Relaxed structures from a DFT study of Mo(CH3C(CH2)(CH3)N)((CH3)3CN)Cl2 adsorbed on Mo(110)

They can include metastable forms and reference structures, such as a clean host or a free molecule. Learned potentials proposed many of the starting structures, and made any amorphous part.

A slab (C8Cl2H17Mo101N2), relaxed in rev-vdW-DF2 with the first 50 atoms held:
130
Lattice="13.6343 0 0 -4.5448 12.8545 0 0 0 25" pbc="T T F"
Mo 0 0 6
Mo 2.727 0 6
Mo 5.454 0 6
Mo 8.181 0 6
Mo 10.907 0 6
Mo -0.909 2.571 6
Mo 1.818 2.571 6
Mo 4.545 2.571 6
Mo 7.272 2.571 6
Mo 9.998 2.571 6
Mo -1.818 5.142 6
Mo 0.909 5.142 6
Mo 3.636 5.142 6
Mo 6.363 5.142 6
Mo 9.089 5.142 6
Mo -2.727 7.713 6
Mo 0 7.713 6
Mo 2.727 7.713 6
Mo 5.454 7.713 6
Mo 8.181 7.713 6
Mo -3.636 10.284 6
Mo -0.909 10.284 6
Mo 1.818 10.284 6
Mo 4.545 10.284 6
Mo 7.272 10.284 6
Mo 0.909 1.286 8.226
Mo 3.636 1.286 8.226
Mo 6.363 1.286 8.226
Mo 9.089 1.286 8.226
Mo 11.816 1.286 8.226
Mo 0 3.856 8.226
Mo 2.727 3.856 8.226
Mo 5.454 3.856 8.226
Mo 8.181 3.856 8.226
Mo 10.907 3.856 8.226
Mo -0.909 6.427 8.226
Mo 1.818 6.427 8.226
Mo 4.545 6.427 8.226
Mo 7.272 6.427 8.226
Mo 9.999 6.427 8.226
Mo -1.818 8.998 8.226
Mo 0.909 8.998 8.226
Mo 3.636 8.998 8.226
Mo 6.363 8.998 8.226
Mo 9.089 8.998 8.226
Mo -2.727 11.569 8.226
Mo 0 11.569 8.226
Mo 2.727 11.569 8.226
Mo 5.454 11.569 8.226
Mo 8.181 11.569 8.226
Mo 7.285 2.558 10.434
Mo 9.101 5.133 10.446
Mo -0.018 7.729 10.434
Mo 8.186 7.708 10.445
Mo 10.9 7.709 10.448
Mo -0.908 10.289 10.448
Mo 4.546 10.295 10.436
Mo 0.915 12.845 10.445
Mo 0.003 0.002 10.468
Mo 10.911 -0.001 10.461
Mo 1.814 2.568 10.452
Mo 4.533 2.575 10.461
Mo 10 2.575 10.462
Mo 12.717 2.568 10.455
Mo 0.895 5.114 10.451
Mo 6.358 5.148 10.46
Mo 11.811 5.135 10.463
Mo 3.62 5.164 10.491
Mo 2.744 7.721 10.479
Mo 5.45 7.739 10.457
Mo -3.635 10.286 10.456
Mo 1.827 10.287 10.462
Mo 7.279 10.286 10.463
Mo 3.627 12.848 10.459
Mo -1.812 12.853 10.451
Mo 1.711 6.442 12.541
Mo 3.633 1.247 12.566
Mo 0.928 1.279 12.568
Mo 6.388 1.298 12.633
Mo 9.126 1.252 12.583
Mo 11.813 1.271 12.597
Mo 5.488 3.829 12.561
Mo 8.179 3.807 12.642
Mo 10.888 3.834 12.601
Mo 0.001 3.867 12.617
Mo 7.334 6.432 12.562
Mo 9.999 6.422 12.61
Mo -0.994 6.469 12.611
Mo -1.878 9.04 12.593
Mo 0.825 9.041 12.624
Mo 6.389 8.997 12.57
Mo 9.095 9.003 12.594
Mo -2.73 11.571 12.598
Mo 0.006 11.567 12.604
Mo 2.735 11.559 12.59
Mo 5.439 11.551 12.575
Mo 8.18 11.577 12.604
Mo 3.603 8.926 12.711
Mo 2.802 3.855 12.775
Mo 4.653 6.419 12.787
N 4.452 4.612 14.234
C 6.462 3.063 14.402
N 3.831 7.786 14.461
Mo 2.913 5.971 14.612
H 6.427 1.981 14.732
H 7.487 3.398 14.737
Cl 0.622 7.342 14.706
Cl 1.342 3.925 14.911
H 6.125 9.222 15.105
C 5.378 3.877 15.22
H 4.025 10.495 15.176
H 4.02 2.188 15.421
H 6.746 5.537 15.476
H 6.256 7.56 15.752
C 4.23 8.4 15.777
H 2.516 9.764 15.79
C 5.75 8.523 15.884
C 3.608 9.799 15.923
C 4.533 2.927 16.062
C 6.132 4.865 16.1
H 3.761 3.48 16.62
H 5.456 5.468 16.716
H 5.17 2.386 16.777
H 6.807 4.315 16.774
H 3.919 6.474 16.833
C 3.643 7.542 16.918
H 2.545 7.632 16.943
H 6.042 8.954 16.855
H 3.831 10.202 16.924
H 4.02 7.877 17.897

A slab (C8Cl2H17Mo101N2), relaxed in rev-vdW-DF2 with the first 50 atoms held:
130
Lattice="13.6343 0 0 -4.5448 12.8545 0 0 0 25" pbc="T T F"
Mo 0 0 6
Mo 2.727 0 6
Mo 5.454 0 6
Mo 8.181 0 6
Mo 10.907 0 6
Mo -0.909 2.571 6
Mo 1.818 2.571 6
Mo 4.545 2.571 6
Mo 7.272 2.571 6
Mo 9.998 2.571 6
Mo -1.818 5.142 6
Mo 0.909 5.142 6
Mo 3.636 5.142 6
Mo 6.363 5.142 6
Mo 9.089 5.142 6
Mo -2.727 7.713 6
Mo 0 7.713 6
Mo 2.727 7.713 6
Mo 5.454 7.713 6
Mo 8.181 7.713 6
Mo -3.636 10.284 6
Mo -0.909 10.284 6
Mo 1.818 10.284 6
Mo 4.545 10.284 6
Mo 7.272 10.284 6
Mo 0.909 1.286 8.226
Mo 3.636 1.286 8.226
Mo 6.363 1.286 8.226
Mo 9.089 1.286 8.226
Mo 11.816 1.286 8.226
Mo 0 3.856 8.226
Mo 2.727 3.856 8.226
Mo 5.454 3.856 8.226
Mo 8.181 3.856 8.226
Mo 10.907 3.856 8.226
Mo -0.909 6.427 8.226
Mo 1.818 6.427 8.226
Mo 4.545 6.427 8.226
Mo 7.272 6.427 8.226
Mo 9.999 6.427 8.226
Mo -1.818 8.998 8.226
Mo 0.909 8.998 8.226
Mo 3.636 8.998 8.226
Mo 6.363 8.998 8.226
Mo 9.089 8.998 8.226
Mo -2.727 11.569 8.226
Mo 0 11.569 8.226
Mo 2.727 11.569 8.226
Mo 5.454 11.569 8.226
Mo 8.181 11.569 8.226
Mo 13.624 0.001 10.439
Mo 7.29 2.593 10.445
Mo 3.622 5.138 10.436
Mo 6.377 5.135 10.448
Mo 9.115 5.159 10.432
Mo 0.003 7.704 10.45
Mo 2.72 7.704 10.446
Mo 5.459 7.705 10.431
Mo 4.56 10.283 10.45
Mo 2.738 0.001 10.469
Mo 8.175 0.023 10.454
Mo -0.908 2.571 10.454
Mo 1.823 2.568 10.455
Mo 4.558 2.554 10.488
Mo 10.007 2.591 10.452
Mo -1.815 5.141 10.46
Mo 0.906 5.136 10.457
Mo -2.721 7.72 10.458
Mo 8.187 7.716 10.455
Mo -0.91 10.281 10.453
Mo 1.805 10.275 10.47
Mo 7.264 10.286 10.458
Mo 9.994 10.29 10.46
Mo 0.917 12.824 10.497
Mo 6.353 12.851 10.463
Mo 9.156 1.216 12.593
Mo 0.871 1.286 12.58
Mo 11.84 1.278 12.593
Mo 8.175 3.821 12.641
Mo 0 3.863 12.597
Mo 2.712 3.854 12.597
Mo 5.384 3.928 12.639
Mo 10.892 3.859 12.586
Mo -0.917 6.432 12.576
Mo 1.822 6.446 12.621
Mo 4.59 6.381 12.569
Mo 9.988 6.4 12.589
Mo 7.291 6.451 12.572
Mo 3.716 8.857 12.599
Mo -1.824 8.972 12.559
Mo 0.948 9.011 12.641
Mo 6.364 8.982 12.611
Mo 9.082 8.987 12.594
Mo 2.77 11.45 12.644
Mo -2.761 11.564 12.557
Mo 8.153 11.57 12.602
Mo 3.549 1.311 12.665
Mo 5.479 11.496 12.666
Mo -0.041 11.559 12.748
Mo 6.373 1.361 12.77
N 6.735 3.126 13.99
N 1.386 10.695 14.107
C 2.152 8.417 14.463
H 3.283 8.529 14.59
Mo 1.615 12.743 14.629
Cl 4.236 12.603 14.734
Cl -0.84 12.782 14.93
H 1.941 7.468 14.999
H -0.525 8.907 15.122
C 1.539 9.648 15.202
H 6.469 5.473 15.421
C 6.821 3.322 15.469
H 8.74 4.358 15.452
H 8.879 2.59 15.624
H 4.981 4.501 15.571
H 5.172 1.94 15.802
C 8.282 3.468 15.915
C 6.036 4.573 15.886
C 0.187 9.328 15.851
H 3.498 10.342 15.89
H 6.893 1.237 16.045
C 6.194 2.112 16.17
C 2.499 10.133 16.296
H -0.26 10.236 16.283
H 0.327 8.587 16.653
H 2.112 11.042 16.794
H 8.339 3.586 17.009
H 6.069 4.699 16.98
H 2.595 9.351 17.064
H 6.144 2.237 17.262

A slab (C8Cl2H17Mo101N2), relaxed in rev-vdW-DF2 with the first 50 atoms held:
130
Lattice="13.6343 0 0 -4.5448 12.8545 0 0 0 25" pbc="T T F"
Mo 0 0 6
Mo 2.727 0 6
Mo 5.454 0 6
Mo 8.181 0 6
Mo 10.907 0 6
Mo -0.909 2.571 6
Mo 1.818 2.571 6
Mo 4.545 2.571 6
Mo 7.272 2.571 6
Mo 9.998 2.571 6
Mo -1.818 5.142 6
Mo 0.909 5.142 6
Mo 3.636 5.142 6
Mo 6.363 5.142 6
Mo 9.089 5.142 6
Mo -2.727 7.713 6
Mo 0 7.713 6
Mo 2.727 7.713 6
Mo 5.454 7.713 6
Mo 8.181 7.713 6
Mo -3.636 10.284 6
Mo -0.909 10.284 6
Mo 1.818 10.284 6
Mo 4.545 10.284 6
Mo 7.272 10.284 6
Mo 0.909 1.286 8.226
Mo 3.636 1.286 8.226
Mo 6.363 1.286 8.226
Mo 9.089 1.286 8.226
Mo 11.816 1.286 8.226
Mo 0 3.856 8.226
Mo 2.727 3.856 8.226
Mo 5.454 3.856 8.226
Mo 8.181 3.856 8.226
Mo 10.907 3.856 8.226
Mo -0.909 6.427 8.226
Mo 1.818 6.427 8.226
Mo 4.545 6.427 8.226
Mo 7.272 6.427 8.226
Mo 9.999 6.427 8.226
Mo -1.818 8.998 8.226
Mo 0.909 8.998 8.226
Mo 3.636 8.998 8.226
Mo 6.363 8.998 8.226
Mo 9.089 8.998 8.226
Mo -2.727 11.569 8.226
Mo 0 11.569 8.226
Mo 2.727 11.569 8.226
Mo 5.454 11.569 8.226
Mo 8.181 11.569 8.226
Mo 8.191 0.017 10.442
Mo 10.942 0.065 10.393
Mo -0.009 7.689 10.433
Mo 7.28 10.275 10.445
Mo 9.993 10.276 10.444
Mo 0.006 0.003 10.461
Mo 5.452 0.001 10.453
Mo -0.897 2.596 10.462
Mo 1.822 2.567 10.463
Mo 4.548 2.572 10.46
Mo 7.28 2.562 10.467
Mo 10.003 2.584 10.466
Mo 0.911 5.141 10.464
Mo 3.636 5.143 10.463
Mo 6.363 5.144 10.458
Mo 9.081 5.144 10.46
Mo 11.808 5.136 10.462
Mo 2.709 7.708 10.454
Mo 5.436 7.708 10.458
Mo 8.154 7.726 10.478
Mo 10.901 7.712 10.456
Mo 4.545 10.242 10.454
Mo -0.898 10.278 10.461
Mo 1.815 10.287 10.477
Mo -1.805 12.845 10.455
Mo 5.499 11.63 12.421
Mo 0.94 1.306 12.573
Mo 3.649 1.267 12.598
Mo 6.334 1.266 12.598
Mo 11.785 1.296 12.621
Mo 10.911 3.845 12.61
Mo 0.01 3.863 12.597
Mo 2.732 3.863 12.597
Mo 5.445 3.861 12.588
Mo 8.175 3.855 12.596
Mo -0.91 6.413 12.582
Mo 1.811 6.447 12.587
Mo 7.265 6.426 12.614
Mo 9.988 6.412 12.585
Mo 4.535 6.463 12.588
Mo -1.858 8.981 12.57
Mo 0.865 8.985 12.636
Mo 9.066 9 12.613
Mo -2.72 11.561 12.581
Mo 2.675 11.577 12.617
Mo 8.269 11.564 12.616
Mo 9.024 1.288 12.714
Mo 3.613 9.028 12.685
Mo -0.044 11.522 12.69
Mo 6.379 8.985 12.845
N 3.038 10.352 14.343
C 0.588 10.114 14.597
Mo 4.941 10.905 14.611
H 0.165 11.17 14.721
Cl 7.432 12.519 14.742
N 6.151 9.395 14.811
Cl 8.891 0.473 15.152
H -0.15 9.52 15.166
H 2.132 7.921 15.272
H 8.586 8.322 15.344
C 1.952 10.099 15.345
H 6.609 6.775 15.449
C 2.163 8.735 16.016
H 8.492 9.973 16.032
H 1.834 12.187 15.974
C 6.617 8.852 16.106
H 5.071 7.308 16.17
C 6.166 7.394 16.248
C 8.15 8.935 16.153
C 1.968 11.193 16.423
H 3.141 8.699 16.519
H 1.38 8.552 16.766
H 2.917 11.194 16.984
H 8.524 8.545 17.113
H 1.151 11.016 17.14
H 6.487 6.985 17.218
C 6.03 9.704 17.245
H 6.347 10.758 17.151
H 4.929 9.655 17.254
H 6.383 9.342 18.222

A slab (C8Cl2H17Mo101N2), relaxed in rev-vdW-DF2 with the first 50 atoms held:
130
Lattice="13.6343 0 0 -4.5448 12.8545 0 0 0 25" pbc="T T F"
Mo 0 0 6
Mo 2.727 0 6
Mo 5.454 0 6
Mo 8.181 0 6
Mo 10.907 0 6
Mo -0.909 2.571 6
Mo 1.818 2.571 6
Mo 4.545 2.571 6
Mo 7.272 2.571 6
Mo 9.998 2.571 6
Mo -1.818 5.142 6
Mo 0.909 5.142 6
Mo 3.636 5.142 6
Mo 6.363 5.142 6
Mo 9.089 5.142 6
Mo -2.727 7.713 6
Mo 0 7.713 6
Mo 2.727 7.713 6
Mo 5.454 7.713 6
Mo 8.181 7.713 6
Mo -3.636 10.284 6
Mo -0.909 10.284 6
Mo 1.818 10.284 6
Mo 4.545 10.284 6
Mo 7.272 10.284 6
Mo 0.909 1.286 8.226
Mo 3.636 1.286 8.226
Mo 6.363 1.286 8.226
Mo 9.089 1.286 8.226
Mo 11.816 1.286 8.226
Mo 0 3.856 8.226
Mo 2.727 3.856 8.226
Mo 5.454 3.856 8.226
Mo 8.181 3.856 8.226
Mo 10.907 3.856 8.226
Mo -0.909 6.427 8.226
Mo 1.818 6.427 8.226
Mo 4.545 6.427 8.226
Mo 7.272 6.427 8.226
Mo 9.999 6.427 8.226
Mo -1.818 8.998 8.226
Mo 0.909 8.998 8.226
Mo 3.636 8.998 8.226
Mo 6.363 8.998 8.226
Mo 9.089 8.998 8.226
Mo -2.727 11.569 8.226
Mo 0 11.569 8.226
Mo 2.727 11.569 8.226
Mo 5.454 11.569 8.226
Mo 8.181 11.569 8.226
Mo 10.918 0.025 10.423
Mo 9.995 2.59 10.44
Mo 3.64 5.114 10.433
Mo -0.012 7.707 10.431
Mo 2.714 7.69 10.436
Mo 10.902 7.712 10.447
Mo -4.525 12.85 10.441
Mo 8.196 0.002 10.455
Mo -0.903 2.58 10.451
Mo 1.822 2.565 10.46
Mo 4.551 2.567 10.451
Mo 7.275 2.567 10.454
Mo 0.903 5.131 10.454
Mo 6.361 5.143 10.458
Mo 9.088 5.145 10.451
Mo 11.813 5.142 10.454
Mo 5.424 7.713 10.47
Mo 8.156 7.719 10.473
Mo -3.633 10.284 10.453
Mo -0.905 10.289 10.456
Mo 1.827 10.276 10.461
Mo 4.552 10.278 10.537
Mo 7.262 10.298 10.466
Mo 0.922 12.846 10.47
Mo -1.81 12.851 10.451
Mo 11.854 1.33 12.525
Mo 1.797 6.38 12.528
Mo 0.912 1.288 12.577
Mo 3.622 1.29 12.606
Mo 6.302 1.302 12.569
Mo 9.052 1.334 12.609
Mo 8.19 3.845 12.596
Mo 0 3.865 12.591
Mo 2.75 3.856 12.586
Mo 5.453 3.89 12.594
Mo 10.908 3.873 12.604
Mo -0.913 6.418 12.604
Mo 4.623 6.45 12.639
Mo 7.357 6.418 12.599
Mo 10.032 6.423 12.6
Mo 9.182 8.95 12.621
Mo -1.761 8.969 12.584
Mo 0.859 9.014 12.608
Mo -2.763 11.539 12.642
Mo 8.191 11.517 12.606
Mo -0.063 11.622 12.575
Mo 3.524 8.858 12.658
Mo 5.56 11.707 12.658
Mo 6.357 8.989 12.832
Mo 2.801 11.534 12.754
N 4.84 8.054 14.22
N 6.723 10.627 14.192
C 9.165 10.64 14.424
Mo 4.644 10.202 14.481
H 9.373 9.527 14.593
Cl 2.096 9.962 14.762
Cl 4.175 12.693 14.804
H -3.611 11.123 14.947
H 12.433 0.242 14.96
H 3.588 5.658 15.118
H 6.034 5.722 15.197
C 7.825 10.908 15.2
H 2.604 7.096 15.513
C 4.764 7.439 15.615
H 6.939 7.174 15.675
C 7.739 12.338 15.748
C 3.525 6.547 15.768
C 6.021 6.599 15.867
H 7.694 8.913 16.074
H 6.756 12.511 16.212
C 7.784 9.956 16.401
H 5.327 9.412 16.478
H 8.52 12.495 16.509
C 4.642 8.557 16.674
H 3.443 6.198 16.811
H 3.609 8.917 16.775
H 6.043 6.233 16.906
H 8.724 10.059 16.964
H 6.963 10.204 17.09
H 4.96 8.192 17.663

A slab (C8Cl2H17Mo101N2), relaxed in rev-vdW-DF2 with the first 50 atoms held:
130
Lattice="13.6343 0 0 -4.5448 12.8545 0 0 0 25" pbc="T T F"
Mo 0 0 6
Mo 2.727 0 6
Mo 5.454 0 6
Mo 8.181 0 6
Mo 10.907 0 6
Mo -0.909 2.571 6
Mo 1.818 2.571 6
Mo 4.545 2.571 6
Mo 7.272 2.571 6
Mo 9.998 2.571 6
Mo -1.818 5.142 6
Mo 0.909 5.142 6
Mo 3.636 5.142 6
Mo 6.363 5.142 6
Mo 9.089 5.142 6
Mo -2.727 7.713 6
Mo 0 7.713 6
Mo 2.727 7.713 6
Mo 5.454 7.713 6
Mo 8.181 7.713 6
Mo -3.636 10.284 6
Mo -0.909 10.284 6
Mo 1.818 10.284 6
Mo 4.545 10.284 6
Mo 7.272 10.284 6
Mo 0.909 1.286 8.226
Mo 3.636 1.286 8.226
Mo 6.363 1.286 8.226
Mo 9.089 1.286 8.226
Mo 11.816 1.286 8.226
Mo 0 3.856 8.226
Mo 2.727 3.856 8.226
Mo 5.454 3.856 8.226
Mo 8.181 3.856 8.226
Mo 10.907 3.856 8.226
Mo -0.909 6.427 8.226
Mo 1.818 6.427 8.226
Mo 4.545 6.427 8.226
Mo 7.272 6.427 8.226
Mo 9.999 6.427 8.226
Mo -1.818 8.998 8.226
Mo 0.909 8.998 8.226
Mo 3.636 8.998 8.226
Mo 6.363 8.998 8.226
Mo 9.089 8.998 8.226
Mo -2.727 11.569 8.226
Mo 0 11.569 8.226
Mo 2.727 11.569 8.226
Mo 5.454 11.569 8.226
Mo 8.181 11.569 8.226
Mo 9.997 2.551 10.446
Mo 3.646 5.139 10.45
Mo 0.918 5.156 10.438
Mo 10.899 7.72 10.449
Mo 7.26 10.258 10.432
Mo 0.91 12.85 10.441
Mo 6.34 12.822 10.411
Mo 9.064 12.849 10.436
Mo 3.626 12.853 10.45
Mo 2.708 0.002 10.471
Mo -0.888 2.576 10.493
Mo 1.815 2.592 10.481
Mo 4.55 2.576 10.456
Mo 7.284 2.569 10.461
Mo -1.809 5.138 10.485
Mo 6.365 5.14 10.459
Mo 9.102 5.134 10.459
Mo -0.01 7.723 10.461
Mo 2.73 7.717 10.453
Mo 5.455 7.707 10.462
Mo 8.181 7.71 10.452
Mo -0.919 10.295 10.457
Mo 1.815 10.28 10.457
Mo 4.535 10.274 10.463
Mo 9.991 10.299 10.469
Mo 1.854 6.447 12.545
Mo 5.454 11.54 12.534
Mo 11.733 1.21 12.569
Mo 3.783 1.254 12.595
Mo 6.444 1.259 12.594
Mo 5.427 3.848 12.621
Mo 8.213 3.863 12.584
Mo 4.532 6.422 12.592
Mo 7.25 6.42 12.595
Mo -0.916 6.5 12.603
Mo 9.949 6.473 12.591
Mo -1.839 9.027 12.592
Mo 0.911 9.02 12.592
Mo 3.628 8.995 12.598
Mo 6.36 8.976 12.593
Mo 9.089 8.994 12.591
Mo 0.007 11.578 12.601
Mo 2.725 11.562 12.603
Mo 8.181 11.56 12.595
Mo 0.935 1.339 12.715
Mo 9.063 1.333 12.673
Mo 2.714 3.802 12.663
Mo 10.917 3.907 12.698
Mo 0.034 3.972 12.75
Mo -2.676 11.583 12.651
N 1.256 2.868 14.203
N 12.115 4.18 14.37
Mo -0.768 2.291 14.528
C 3.69 2.814 14.457
H 3.958 1.708 14.579
Cl -4.179 12.448 14.654
Cl 10.556 1.223 14.926
H -1.246 6.9 14.928
H 4.536 3.314 14.976
H 10.106 6.06 15.078
C 2.354 3.003 15.245
H 2.412 5.194 15.214
H 0.16 5.976 15.562
H 9.747 4.417 15.68
C 11.88 4.91 15.661
C -0.907 6.18 15.711
C 10.403 5.289 15.817
H 2.315 0.907 15.862
C 2.341 4.369 15.941
C 2.217 1.906 16.308
H 1.433 4.504 16.544
H 3.207 4.44 16.617
H -0.358 3.58 16.725
H -1.043 6.711 16.668
H 1.244 1.966 16.828
C -1.391 3.963 16.822
H 10.225 5.721 16.815
H 11.537 3.118 16.877
H 3.009 2.027 17.063
H -1.437 4.489 17.788
